Relaxed surfaces of PdHf15O32 (P1)

Miller indices refer to the conventional cell with roughly a = 9.5 Å, b = 8.5 Å, c = 9.4 Å, alpha = 110.9°, beta = 114.0°, gamma = 108.0°. A slab's termination, or an adsorbate's site, needn't be the most stable one. Unless it was free, the lattice is the bulk crystal's, which may come from another functional.

A (-311) slab (60 Hf, 128 O and 4 Pd atoms), relaxed in r2SCAN with the first 83 atoms held:
192
Lattice="13.546 0 0 6.3796 12.9467 0 0 0 26.9701" pbc="T T F"
O 13.76 3.192 11.077
O 10.152 9.585 11.081
O 7.87 12.715 11.142
O 7.012 3.244 11.165
O 11.493 6.239 11.229
O 4.66 6.266 11.157
O 14.655 12.74 11.274
Hf 11.804 4.066 11.547
Hf 4.972 4.102 11.602
Hf 8.15 10.502 11.586
Hf 14.915 10.545 11.579
Hf 6.76 1.213 11.842
Hf 13.538 1.166 11.774
O 4.821 2.075 11.768
Hf 16.72 7.637 11.79
O 8.016 8.467 11.789
O 14.785 8.536 11.753
O 11.568 2.082 11.86
Hf 9.936 7.561 11.868
Hf 3.481 0.535 12.006
Hf 10.305 0.485 12.012
Hf 6.673 6.911 11.977
Hf 13.47 7.007 12.018
O 11.803 12.572 12.008
O 8.603 5.952 12.076
O 15.417 6.096 12.087
O 18.611 12.541 12.06
Hf 11.667 10.557 12.204
Pd 8.73 3.933 12.254
Hf 15.259 4.088 12.279
Hf 18.446 10.54 12.264
O 1.962 1.881 12.591
O 8.796 1.917 12.57
O 5.161 8.333 12.586
O 11.933 8.335 12.603
O 13.24 5.029 12.803
O 16.435 11.435 12.786
O 9.614 11.493 12.751
O 6.205 5.128 12.88
O 10.436 4.305 13.131
O 13.588 10.711 13.126
O 3.622 4.221 13.168
O 6.848 10.708 13.161
O 13.344 1.474 13.819
O 16.585 8.005 13.802
O 6.587 1.436 13.851
O 9.741 7.952 13.854
O 10.496 0.708 14.232
O 3.759 0.76 14.182
O 6.938 7.261 14.228
O 8.214 3.837 14.293
O 13.735 7.313 14.316
O 11.383 10.335 14.308
O 14.999 3.862 14.425
O 18.217 10.308 14.38
Hf 8.494 1.625 14.737
Hf 1.713 1.667 14.73
Hf 4.982 8.135 14.698
Hf 11.695 8.171 14.753
Hf 6.715 5.235 14.925
O 11.545 6.144 14.919
Hf 9.897 11.706 14.941
O 14.739 12.536 14.94
O 7.963 12.605 14.904
Hf 13.484 5.282 14.993
O 4.745 6.152 15.011
Hf 16.659 11.63 15.019
Hf 13.397 10.98 15.128
O 5.409 3.664 15.211
O 12.148 3.694 15.159
Hf 3.482 4.554 15.163
Hf 10.205 4.604 15.157
O 15.327 10.021 15.227
O 8.594 10.165 15.238
Hf 6.648 11.076 15.169
Hf 5.244 1.662 15.415
Hf 12.011 1.679 15.355
Pd 15.454 8.002 15.405
Hf 8.436 8.157 15.43
O 8.685 5.95 15.742
O 15.52 5.986 15.721
O 11.884 12.402 15.737
O 18.656 12.404 15.754
O 6.372 6.368 7.523
O 9.591 12.825 7.453
O 13.158 6.31 7.558
O 16.306 12.846 7.557
O 11.666 2.249 7.946
O 4.954 2.228 8.048
O 3.387 5.485 8.007
O 10.181 5.534 7.952
O 13.337 12.028 7.964
O 8.105 8.725 8.096
O 14.864 8.696 8.052
O 6.633 12.131 8.129
Hf 4.971 0.045 8.387
Hf 11.705 0.061 8.446
Hf 14.901 6.443 8.442
Hf 8.114 6.495 8.425
O 18.019 10.907 8.433
O 14.816 4.303 8.495
O 8.021 4.409 8.485
Hf 10.018 3.603 8.639
O 5.04 8.532 8.614
O 11.815 8.498 8.58
O 11.21 10.891 8.574
O 1.817 1.89 8.677
O 8.626 2.052 8.65
Hf 3.252 3.539 8.718
Hf 6.455 10.137 8.693
Hf 13.212 10.081 8.667
Hf 13.434 2.838 8.926
Hf 4.978 6.485 8.931
Hf 16.657 9.4 8.933
Hf 8.573 0.011 8.964
Hf 6.707 2.941 9.019
Hf 11.76 6.46 8.961
Hf 9.905 9.357 8.985
Pd 8.389 12.841 9.023
O 5.213 4.307 9.501
O 11.993 4.285 9.469
O 8.466 10.831 9.474
O 15.165 10.807 9.475
O 16.479 7.448 9.642
O 6.536 0.983 9.7
O 9.736 7.403 9.681
O 13.022 1.065 9.781
O 10.464 0.162 10.021
O 3.737 0.277 9.962
O 6.895 6.638 9.99
O 13.695 6.616 10.029
O 9.846 3.865 10.621
O 12.975 10.265 10.637
O 2.998 3.819 10.67
O 6.226 10.267 10.659
O 16.961 9.661 10.999
O 3.243 2.54 15.947
O 9.964 2.602 15.914
O 6.415 9.079 15.976
O 12.94 9.175 16.023
O 7.218 1.92 16.322
O 13.942 1.927 16.289
O 10.361 8.379 16.335
O 17.164 8.424 16.306
O 13.315 5.431 16.996
O 6.499 5.516 16.963
O 9.829 11.937 16.994
O 16.454 12.008 16.99
O 3.635 4.721 17.333
O 10.462 4.799 17.281
O 6.852 11.334 17.349
O 13.661 11.283 17.334
O 11.736 1.429 17.437
O 14.93 7.843 17.403
O 5.035 1.392 17.476
O 8.167 7.883 17.532
Hf 3.519 2.751 18.036
Hf 10.296 2.839 17.999
Hf 8.401 5.749 18.042
Hf 6.708 9.347 18.019
Hf 13.494 9.292 17.97
Hf 11.687 12.192 18.016
Hf 15.193 5.682 18.062
Hf 18.373 12.239 18.067
O 2.145 1.183 18.257
Hf 6.975 2.145 18.304
Hf 13.708 2.091 18.288
Hf 10.208 8.606 18.295
Hf 16.899 8.621 18.301
O 8.977 1.327 18.436
O 8.376 3.709 18.389
O 5.38 7.803 18.404
O 12.181 7.765 18.398
O 18.33 10.175 18.374
Pd 8.568 12.108 18.432
O 15.181 3.606 18.5
Hf 5.283 5.716 18.52
O 11.603 10.17 18.5
Hf 12.058 5.691 18.555
Hf 15.246 12.2 18.568
O 8.589 10.038 18.777
O 5.308 3.477 18.912
O 12.042 3.513 18.931
O 15.298 9.924 18.903
O 10.021 6.674 19.016
O 16.759 6.693 18.992
O 6.823 0.232 19.055
O 13.396 0.329 19.122
O 7.009 5.859 19.442
O 10.219 12.491 19.387
O 13.815 5.848 19.451
O 16.97 12.306 19.474

A (-311) slab (60 Hf, 128 O and 4 Pd atoms), relaxed in r2SCAN with the first 88 atoms held:
192
Lattice="13.546 0 0 6.3796 12.9467 0 0 0 28.2757" pbc="T T F"
O 3.759 0.76 11.702
O 6.938 7.261 11.748
O 10.496 0.708 11.753
O 8.214 3.837 11.814
O 13.735 7.313 11.836
O 11.383 10.335 11.828
O 14.999 3.862 11.945
O 18.217 10.308 11.9
Hf 4.982 8.135 12.218
Hf 8.494 1.625 12.257
Hf 1.713 1.667 12.25
Hf 11.695 8.171 12.273
Hf 6.715 5.235 12.446
O 11.545 6.144 12.439
O 7.963 12.605 12.425
Hf 13.484 5.282 12.514
O 4.745 6.152 12.531
Hf 16.659 11.63 12.54
Hf 9.897 11.706 12.462
O 14.739 12.536 12.46
Hf 13.397 10.98 12.649
O 5.409 3.664 12.731
O 12.148 3.694 12.68
Hf 3.482 4.554 12.683
Hf 10.205 4.604 12.678
O 15.327 10.021 12.747
Hf 6.648 11.076 12.69
O 8.594 10.165 12.758
Hf 5.244 1.662 12.936
Hf 12.011 1.679 12.875
Pd 15.454 8.002 12.925
Hf 8.436 8.157 12.95
O 15.52 5.986 13.241
O 8.685 5.95 13.262
O 11.884 12.402 13.258
O 18.656 12.404 13.275
O 9.958 2.615 13.422
O 3.233 2.557 13.458
O 6.417 9.098 13.475
O 12.928 9.197 13.552
O 7.192 1.831 13.832
O 13.932 1.833 13.797
O 10.346 8.29 13.84
O 17.16 8.374 13.802
O 6.521 5.543 14.491
O 13.311 5.505 14.522
O 16.465 12.021 14.526
O 9.763 12.074 14.474
O 3.674 4.777 14.904
O 10.483 4.829 14.853
O 13.661 11.33 14.899
O 11.728 1.457 14.979
O 14.938 7.906 14.965
O 6.913 11.382 14.987
O 5.015 1.43 15.051
O 8.177 7.931 15.097
Hf 8.437 5.736 15.401
Hf 15.218 5.694 15.408
Hf 11.706 12.204 15.369
Hf 18.419 12.24 15.424
Hf 10.241 2.829 15.613
O 8.307 3.727 15.576
O 15.083 3.659 15.612
Hf 13.439 9.304 15.597
O 18.269 10.213 15.59
Hf 3.458 2.753 15.691
Hf 6.661 9.351 15.665
O 11.469 10.221 15.682
Hf 13.741 2.102 15.8
Hf 6.992 2.198 15.841
O 5.325 7.763 15.831
Hf 10.206 8.623 15.834
Hf 16.929 8.673 15.829
O 2.125 1.143 15.898
O 8.939 1.287 15.909
O 12.133 7.733 15.882
Hf 5.189 5.748 16.026
Hf 11.968 5.731 16.087
Pd 8.632 12.071 16.077
Hf 15.16 12.226 16.101
O 5.455 3.527 16.426
O 12.228 3.524 16.409
O 15.409 10.019 16.413
O 8.698 10.055 16.392
O 6.762 0.22 16.626
O 9.957 6.626 16.609
O 16.681 6.684 16.573
O 13.273 0.32 16.703
O 9.476 12.025 7.924
O 3.141 3.967 8.212
O 6.343 10.384 8.206
O 13.101 10.435 8.205
O 11.72 6.154 8.637
O 4.843 6.315 8.615
O 13.676 3.211 8.679
O 10.14 9.482 8.704
O 16.903 9.603 8.656
O 14.807 12.777 8.749
O 6.949 3.251 8.755
Hf 8.177 10.627 8.991
O 7.69 12.785 8.953
O 4.816 1.986 9.072
O 11.397 2.143 9.084
Hf 4.916 4.096 9.117
O 14.746 8.447 9.1
Hf 14.853 10.559 9.108
Hf 11.877 4.199 9.238
O 8.508 5.924 9.179
O 7.995 8.377 9.165
O 18.454 12.63 9.234
Hf 13.461 1.245 9.348
Hf 16.77 7.674 9.314
Hf 6.753 1.219 9.391
O 15.362 6.098 9.41
Hf 9.904 7.597 9.399
Hf 3.417 0.402 9.468
O 11.818 12.569 9.463
Hf 10.189 0.488 9.646
Hf 15.38 4.034 9.637
Hf 6.608 6.923 9.58
Hf 11.698 10.534 9.596
Hf 18.557 10.559 9.615
Pd 8.623 3.943 9.658
Hf 13.467 7.038 9.687
O 1.974 1.928 10.13
O 8.755 1.938 10.147
O 5.168 8.35 10.139
O 11.926 8.3 10.156
O 13.242 5.049 10.419
O 6.218 5.136 10.443
O 9.596 11.482 10.399
O 16.415 11.494 10.363
O 10.413 4.389 10.593
O 3.681 4.198 10.698
O 13.631 10.618 10.672
O 6.862 10.72 10.68
O 6.568 1.422 11.347
O 13.276 1.449 11.3
O 9.709 7.852 11.346
O 16.567 7.939 11.295
O 13.918 5.946 16.999
O 7.167 5.995 16.981
O 10.336 12.496 16.99
O 17.083 12.471 17.027
O 13.215 9.592 17.629
O 3.244 3.114 17.675
O 10.131 3.189 17.7
O 6.434 9.643 17.658
O 17.209 8.856 17.948
O 7.197 2.313 17.994
O 13.966 2.447 17.971
O 10.425 8.869 17.991
O 4.928 5.528 18.149
O 14.854 11.895 18.118
O 8.078 11.983 18.081
O 11.727 5.465 18.171
Hf 12.094 3.299 18.477
Hf 0.245 0.432 18.659
Hf 5.156 3.323 18.699
Hf 3.441 6.921 18.712
Hf 10.299 6.937 18.699
Hf 15.125 9.816 18.678
Hf 8.307 9.852 18.728
Hf 7.1 0.4 18.778
Pd 8.442 3.684 18.759
Hf 7.046 6.191 18.934
Hf 13.678 6.213 18.974
O 8.348 7.8 19.016
O 15.061 7.767 18.974
Hf 10.065 12.72 18.975
Hf 16.81 12.709 19.018
O 5.105 1.307 19.093
O 15.666 5.401 19.129
O 12.071 11.875 19.096
O 11.856 1.424 19.183
Hf 12.016 9.825 19.187
O 18.873 11.938 19.212
Hf 2.048 3.32 19.263
Hf 5.164 9.869 19.266
O 9.036 5.487 19.375
O 5.517 7.647 19.481
O 2.039 1.12 19.583
O 12.058 7.561 19.606
O 6.732 4.317 19.659
O 13.477 4.273 19.706
O 9.891 10.817 19.678
O 16.713 10.767 19.656
O 8.814 0.734 19.776
O 3.79 3.493 20.128
O 13.752 9.935 20.097
O 6.954 9.986 20.132
O 4.378 7.974 20.366

A (11-3) slab (60 Hf, 128 O and 4 Pd atoms), relaxed in r2SCAN with the first 83 atoms held:
192
Lattice="13.546 0 0 6.5766 13.0366 0 0 0 26.977" pbc="T T F"
O 14.753 2.494 11.138
O 7.968 2.627 11.148
O 18.07 9.063 11.123
O 11.236 9.125 11.167
O 13.514 5.902 11.345
O 10.005 12.436 11.267
O 16.814 12.472 11.33
O 6.766 5.804 11.373
Hf 3.237 1.604 11.618
Hf 13.249 8.168 11.581
Hf 9.959 1.596 11.668
Hf 6.501 8.103 11.664
O 3.377 3.617 11.806
Pd 8.485 4.574 11.761
O 6.701 10.139 11.821
O 13.441 10.172 11.833
O 10.191 3.632 11.897
Hf 15.013 4.511 11.905
Hf 18.299 11.049 11.887
Hf 11.52 11.103 11.919
Hf 8.003 11.714 12.024
Hf 4.726 5.162 12.091
Hf 11.559 5.224 12.07
O 16.318 6.087 12.108
Hf 14.768 11.71 12.068
O 12.852 12.64 12.113
O 19.642 12.619 12.069
O 9.616 6.124 12.173
Hf 16.512 8.107 12.238
Hf 6.47 1.659 12.338
Hf 9.75 8.163 12.332
Hf 13.238 1.582 12.366
O 16.288 10.315 12.619
O 12.994 3.763 12.68
O 9.466 10.335 12.685
O 8.44 0.688 12.82
O 5.959 3.664 12.757
O 4.963 7.198 12.799
O 11.737 7.216 12.801
O 1.728 0.698 12.861
O 14.592 7.952 13.135
O 4.5 1.343 13.202
O 11.299 1.433 13.218
O 7.816 7.969 13.21
O 8.358 4.231 13.759
O 15.171 4.184 13.895
O 18.464 10.735 13.875
O 11.656 10.778 13.917
O 4.414 5.04 14.297
O 11.248 4.977 14.252
O 14.508 11.444 14.267
O 7.723 11.578 14.277
O 16.728 8.351 14.396
O 13.49 1.718 14.502
O 6.692 1.816 14.474
O 9.992 8.386 14.46
Hf 6.427 4.082 14.711
Hf 16.537 10.554 14.748
Hf 13.225 4.017 14.793
Hf 9.714 10.547 14.797
Pd 1.662 0.489 14.891
O 16.677 12.568 14.935
Hf 8.191 0.425 15.034
O 6.618 6.086 14.962
O 13.425 6.053 14.951
Hf 4.697 7.017 15.049
Hf 11.477 6.963 15.017
O 9.945 12.583 15.026
Hf 4.737 1.138 15.2
Hf 11.45 1.076 15.22
O 9.496 2.001 15.238
Hf 7.946 7.624 15.197
Hf 14.726 7.629 15.154
O 12.82 8.534 15.198
O 6.03 8.554 15.243
O 2.794 2.038 15.303
Hf 9.69 4.021 15.368
Hf 2.928 4.077 15.461
Hf 12.992 10.532 15.495
Hf 6.224 10.61 15.467
O 9.466 6.23 15.749
O 16.19 6.249 15.814
O 12.748 12.714 15.81
O 5.121 5.84 7.643
O 11.891 5.832 7.616
O 15.127 12.258 7.618
O 8.348 12.37 7.594
O 12.731 10.36 7.68
O 4.77 0.175 8.054
O 11.524 0.156 8.093
O 3.333 3.469 8.118
O 14.944 6.535 8.064
O 8.087 6.628 8.076
O 10.073 3.473 8.163
O 6.641 9.97 8.15
O 17.167 7.731 8.422
Hf 13.291 12.172 8.44
O 6.96 1.312 8.517
Hf 3.374 5.534 8.5
Hf 10.127 5.743 8.481
O 10.234 7.824 8.515
Hf 6.598 12.247 8.479
O 13.694 1.301 8.576
Hf 4.99 2.082 8.75
O 6.396 3.694 8.723
Pd 15.367 8.337 8.738
Hf 11.694 2.084 8.786
O 13.119 3.682 8.753
Hf 8.274 8.594 8.765
O 9.605 10.208 8.758
Hf 11.562 9.409 8.937
O 16.458 10.081 8.909
Hf 16.443 12.193 9.042
Hf 9.737 12.252 9.014
Hf 1.486 2.769 9.064
Hf 8.282 2.781 9.052
Hf 6.513 5.706 9.111
Hf 13.234 5.729 9.052
Hf 4.889 9.327 9.057
O 2.964 1.369 9.53
O 13.049 7.986 9.477
O 9.689 1.338 9.582
O 6.264 7.838 9.585
O 18.549 11.262 9.711
O 15.246 4.708 9.756
O 8.544 4.804 9.772
O 11.777 11.311 9.8
O 4.549 5.515 10.095
O 11.312 5.586 10.084
O 14.565 12.01 10.064
O 7.798 12.1 10.054
O 5.183 1.844 10.703
O 11.915 1.888 10.748
O 8.464 8.331 10.721
O 15.251 8.315 10.667
O 19.256 12.615 15.886
O 4.91 3.148 15.961
O 11.69 3.133 15.958
O 8.196 9.655 15.979
O 15.038 9.671 15.96
O 7.732 3.795 16.293
O 14.508 3.813 16.369
O 17.792 10.242 16.354
O 11.034 10.282 16.372
O 1.533 0.16 16.847
O 8.374 0.122 17.019
O 4.869 6.644 17.008
O 11.648 6.66 16.994
O 4.443 0.915 17.322
O 7.674 7.414 17.328
O 14.411 7.553 17.341
O 11.156 0.978 17.372
O 9.903 4.294 17.462
O 3.155 4.329 17.552
O 13.261 10.676 17.584
O 6.445 10.807 17.563
Pd 14.925 9.461 17.922
Hf 19.734 13.021 17.946
Hf 4.586 2.863 18.049
Hf 9.69 6.437 18.021
Hf 11.36 2.93 18.059
Hf 16.451 6.456 18.06
Hf 7.892 9.37 18.062
Hf 13.032 12.951 18.088
O 13.281 2.016 18.346
Hf 7.916 3.566 18.277
Hf 14.675 3.578 18.331
O 16.61 8.524 18.332
Hf 18.061 10.124 18.319
O 6.518 1.98 18.363
O 9.76 8.477 18.374
Hf 11.235 10.023 18.365
Hf 9.378 12.971 18.429
O 5.916 4.375 18.496
O 12.705 4.387 18.535
O 9.225 10.883 18.469
O 16.087 10.961 18.472
Hf 9.578 0.027 18.605
Hf 6.072 6.479 18.581
Hf 12.805 6.578 18.626
O 2.794 2.186 18.905
O 9.541 2.238 18.959
O 8.078 5.493 18.989
O 14.84 5.561 18.99
O 6.087 8.695 18.964
O 11.409 12.01 18.98
O 18.167 12.068 19.008
O 12.514 8.568 19.094
O 7.641 12.889 19.308
O 11.021 6.249 19.448
O 4.296 6.397 19.465
O 14.408 12.887 19.494

A (1-31) slab (60 Hf, 128 O and 4 Pd atoms), relaxed in r2SCAN with the first 80 atoms held:
192
Lattice="14.4332 0 0 6.0672 13.4801 0 0 0 25.882" pbc="T T F"
O 16.494 4.815 10.815
O 9.142 4.898 10.843
O 12.299 11.619 10.838
O 19.539 11.638 10.814
O 13.085 3.891 10.993
O 6.009 3.964 10.95
O 8.965 10.587 11.019
O 16.202 10.622 10.982
Hf 4.076 4.836 11.338
Hf 11.174 4.875 11.369
Hf 7.064 11.534 11.374
Hf 14.286 11.521 11.386
Hf 17.668 12.082 11.443
Hf 14.626 5.27 11.464
Hf 10.431 12.071 11.455
Hf 9.43 1.274 11.575
Hf 5.212 8.029 11.596
Hf 12.499 8.037 11.57
Hf 2.243 1.27 11.654
Hf 5.617 1.779 11.669
Hf 12.801 1.789 11.712
Pd 7.387 5.421 11.721
Hf 8.64 8.5 11.651
Hf 15.77 8.488 11.703
O 13.965 9.463 11.727
O 3.741 2.75 12.015
O 6.747 9.429 12.001
O 10.9 2.747 12.054
O 7.57 1.71 12.234
O 14.792 1.798 12.165
O 10.614 8.462 12.223
O 17.76 8.496 12.252
O 5.608 6.053 12.497
O 12.751 6.076 12.463
O 8.566 12.801 12.471
O 15.798 12.799 12.453
O 5.376 0.023 12.701
O 12.564 0.02 12.674
O 8.475 6.725 12.687
O 15.614 6.719 12.684
O 7.889 4.282 13.237
O 15.031 4.29 13.211
O 10.822 11.071 13.229
O 18.06 11.056 13.181
O 3.472 5.009 13.398
O 10.676 4.98 13.449
O 6.491 11.629 13.412
O 13.695 11.626 13.444
O 5.66 2.605 13.654
O 12.854 2.586 13.679
O 8.683 9.262 13.656
O 15.764 9.345 13.683
O 2.323 1.589 13.823
O 5.274 8.338 13.833
O 12.631 8.411 13.791
O 9.52 1.554 13.86
Hf 7.619 2.501 14.215
Hf 14.841 2.488 14.226
Hf 10.698 9.283 14.179
Hf 17.796 9.322 14.209
Hf 3.789 3.05 14.283
Hf 10.985 3.038 14.295
Hf 6.815 9.717 14.304
Hf 16.052 5.721 14.415
Hf 11.833 12.476 14.436
Hf 19.121 12.484 14.41
Hf 8.865 5.717 14.495
Hf 12.239 6.227 14.51
Hf 7.959 12.936 14.543
Hf 15.262 12.947 14.491
O 14.52 0.43 14.567
Hf 4.99 6.236 14.552
Pd 14.009 9.868 14.561
O 7.302 0.396 14.842
O 10.363 7.198 14.855
O 17.522 7.194 14.894
O 6.981 6.245 15.005
O 14.192 6.158 15.074
O 9.949 12.943 15.093
O 17.236 12.909 15.063
O 4.913 2.173 7.562
O 12.089 2.196 7.647
O 7.962 8.862 7.568
O 15.155 8.895 7.609
O 10.815 9.614 7.848
O 9.868 0.242 7.911
O 7.825 2.732 7.859
O 15.041 2.881 7.882
O 12.894 7.023 7.929
O 5.646 7.142 7.935
O 18.037 9.62 7.884
O 2.598 0.469 8.084
O 16.676 6.206 8.117
O 19.602 12.878 8.095
O 12.48 12.959 8.131
O 9.528 6.221 8.151
Hf 11.799 0.439 8.514
Hf 7.618 7.129 8.527
Hf 14.827 7.198 8.542
Hf 4.566 0.508 8.576
Hf 8.125 0.805 8.609
Hf 11.146 7.605 8.599
Hf 3.929 7.666 8.635
Hf 5.94 3.427 8.71
O 7.262 5.043 8.688
Hf 8.92 10.119 8.74
Hf 13.106 3.413 8.809
Hf 1.995 4.214 8.828
Hf 16.14 10.16 8.809
Pd 0.898 1.061 8.869
Hf 9.123 4.137 8.88
Hf 5.004 10.943 8.85
Hf 12.203 10.91 8.875
O 14.518 5.023 9.177
O 14.248 10.919 9.228
O 10.309 11.806 9.204
O 17.527 11.788 9.231
O 4.031 4.137 9.278
O 11.17 4.142 9.331
O 7.036 10.838 9.289
O 6.167 1.64 9.701
O 13.496 1.623 9.727
O 9.199 8.352 9.699
O 16.414 8.359 9.729
O 12.111 9.037 9.847
O 1.944 2.332 9.884
O 9.114 2.28 9.876
O 4.914 9.046 9.911
O 4.18 6.634 10.429
O 11.413 6.628 10.391
O 7.348 13.33 10.414
O 14.469 13.345 10.407
O 4.089 0.552 10.634
O 11.32 0.579 10.569
O 7.089 7.152 10.595
O 14.317 7.194 10.587
O 1.883 3.756 15.313
O 9.117 3.756 15.336
O 4.918 10.508 15.329
O 12.212 10.479 15.365
O 4.798 4.442 15.515
O 12.056 4.434 15.509
O 7.814 11.152 15.52
O 15.087 11.166 15.541
O 4.067 2.036 16.022
O 11.305 2.03 16.06
O 14.439 8.732 16.075
O 7.087 8.759 16.065
O 6.982 2.644 16.186
O 17.207 9.437 16.203
O 10.049 9.458 16.173
O 14.253 2.562 16.309
O 9.202 0.144 16.614
O 1.876 0.232 16.62
O 5.017 6.9 16.632
O 12.241 6.927 16.637
O 19.25 12.852 16.617
O 8.957 6.021 16.674
O 16.177 5.995 16.724
O 11.939 12.762 16.688
Hf 3.946 0.189 17.015
Hf 11.276 0.165 16.977
Hf 7.063 6.905 17.001
Hf 14.263 6.857 17.018
Hf 7.294 0.869 17.098
Hf 10.34 7.686 17.098
Hf 17.544 7.654 17.088
Hf 5.09 3.419 17.271
Hf 12.308 3.443 17.279
Hf 15.874 3.855 17.33
Hf 8.118 10.202 17.287
Hf 15.381 10.171 17.344
Pd 14.488 0.904 17.374
Hf 8.62 3.826 17.374
Hf 11.656 10.624 17.388
Hf 18.908 10.614 17.352
O 6.797 4.828 17.749
O 14.002 4.823 17.741
O 9.783 11.6 17.779
O 17.073 11.605 17.769
O 5.383 1.442 18.026
O 3.348 3.988 17.992
O 10.561 4.001 17.985
O 8.459 8.19 18.022
O 6.386 10.772 17.999
O 13.608 10.763 17.977
O 12.664 1.477 18.118
O 15.645 8.19 18.059
O 8.288 2.12 18.294
O 4.132 8.903 18.266
O 11.326 8.914 18.308
O 1.167 2.153 18.357

A (20-1) slab (45 Hf, 96 O and 3 Pd atoms), relaxed in r2SCAN with the first 68 atoms held:
144
Lattice="8.5458 0 0 -1.0716 14.3933 0 0 0 29.5694" pbc="T T F"
O 7.806 2.506 11.938
O 7.29 9.689 11.941
O 2.687 13.322 11.993
Hf 1.33 2.123 12.119
O 1.754 4.134 12.09
O 3.169 6.261 12.065
Hf 0.853 9.237 12.109
O 1.253 11.262 12.125
O 5.819 1.033 12.428
O 5.304 8.306 12.42
O 7.805 5.347 12.643
O 7.294 12.574 12.646
O 3.313 2.313 12.914
Hf 3.685 4.361 12.943
O 2.814 9.377 12.997
Hf 3.188 11.443 12.983
O 1.805 0.26 13.054
O 0.995 7.437 13.084
O 5.297 11.1 13.122
O 5.78 3.912 13.15
Hf 4.092 0.498 13.38
Pd 3.811 7.691 13.535
Hf 6.921 2.138 13.878
Hf 6.463 9.371 13.876
O 0.642 2.398 14.196
O 4.707 5.974 14.18
O 0.068 9.611 14.23
O 4.143 13.095 14.202
O 7.709 0.332 14.326
Hf 6.799 5.51 14.396
O 7.103 7.529 14.412
Hf 6.218 12.736 14.386
O 2.7 4.413 14.716
O 2.115 11.628 14.7
O 5.212 1.572 14.848
O 4.672 8.846 14.854
Hf 1.122 0.527 15.148
Hf 0.597 7.73 15.136
O 0.198 5.708 15.225
O -0.365 12.925 15.244
O 3.195 0.106 15.277
O 2.692 7.293 15.274
O 7.265 3.638 15.359
O 6.687 10.89 15.362
Hf 0.944 3.89 15.687
Hf 0.394 11.106 15.698
Hf 3.806 5.509 16.141
Hf 3.239 12.775 16.147
O 2.084 2.105 16.433
O 1.529 9.315 16.431
O 6.027 5.737 16.486
Hf 4.193 1.653 16.601
O 4.593 3.678 16.618
Hf 3.598 8.932 16.612
O 4.023 10.943 16.583
O 5.437 13.071 16.558
O 0.098 0.722 16.913
O -0.458 7.842 16.921
O 2.088 4.99 17.139
O 1.527 12.156 17.136
O 5.582 9.122 17.407
Hf 5.953 11.171 17.436
O 6.154 1.792 17.49
Hf 6.528 3.858 17.476
O 4.073 7.069 17.546
O 0.091 3.516 17.615
O -0.497 10.721 17.643
O 3.263 14.246 17.577
O 0.544 6.366 7.727
O -0.028 13.646 7.766
O 3.205 1.488 7.916
O 2.702 8.755 7.924
O 0.175 9.966 8.214
O 0.853 2.692 8.372
Hf 1.164 4.691 8.61
Hf 0.981 8.174 8.649
Hf 0.588 11.956 8.555
O 3.316 4.461 8.686
O 2.707 11.64 8.716
Pd 1.643 0.912 8.961
Hf 4.114 2.534 9.318
Hf 3.593 9.707 9.377
O 4.465 7.826 9.71
O 4.958 0.637 9.78
O 6.261 2.747 9.775
O 1.938 6.3 9.84
O 5.762 9.944 9.771
O 1.402 13.58 9.823
Hf 3.412 13.075 10.038
Hf 3.924 5.912 10.062
O -0.109 4.755 10.185
O -0.592 11.935 10.199
O 2.493 2.057 10.398
O 1.969 9.134 10.389
O 6.002 6.09 10.537
O 5.484 13.266 10.468
O -0.186 7.752 10.605
Hf 6.83 0.966 10.675
Hf 6.302 8.156 10.668
O 0.367 0.517 10.763
O 4.453 4.107 10.974
O 3.947 11.263 10.967
Hf 6.155 11.448 11.14
Hf 6.672 4.262 11.152
Hf 0.924 5.97 11.633
Hf 0.419 13.109 11.636
Hf 6.394 7.294 17.898
Pd 7.172 0.085 18.052
Hf 1.245 1.8 18.395
Hf 0.639 8.973 18.404
O 3.397 2.004 18.632
O 2.869 9.168 18.602
O 6.992 12.745 18.823
Hf 1.049 5.087 18.856
O 7.517 5.463 18.868
Hf 0.539 12.285 18.856
O 1.328 7.166 19.085
O 0.76 14.368 19.123
O 5.373 4.052 19.168
O 4.844 11.25 19.169
O 7.946 1.334 19.363
O 7.411 8.478 19.358
Hf 3.927 0.156 19.517
Hf 3.409 7.354 19.526
O 4.873 14.091 19.621
O 5.402 6.896 19.705
O 1.567 3.319 19.795
O 2.903 5.415 19.819
O 1.052 10.497 19.776
O 2.36 12.602 19.823
Hf 3.728 3.529 20.19
Hf 3.193 10.708 20.178
O 4.611 1.595 20.886
Hf 6.351 5.065 20.86
O 4.08 8.8 20.869
Hf 5.776 12.263 20.868
Hf 6.683 1.322 20.963
Hf 6.209 8.509 20.966
O 7.171 3.266 21.287
O 6.633 10.492 21.281
O 4.657 4.493 21.63
O 4.092 11.687 21.629
O 6.828 6.845 21.819
O 6.201 14.046 21.824
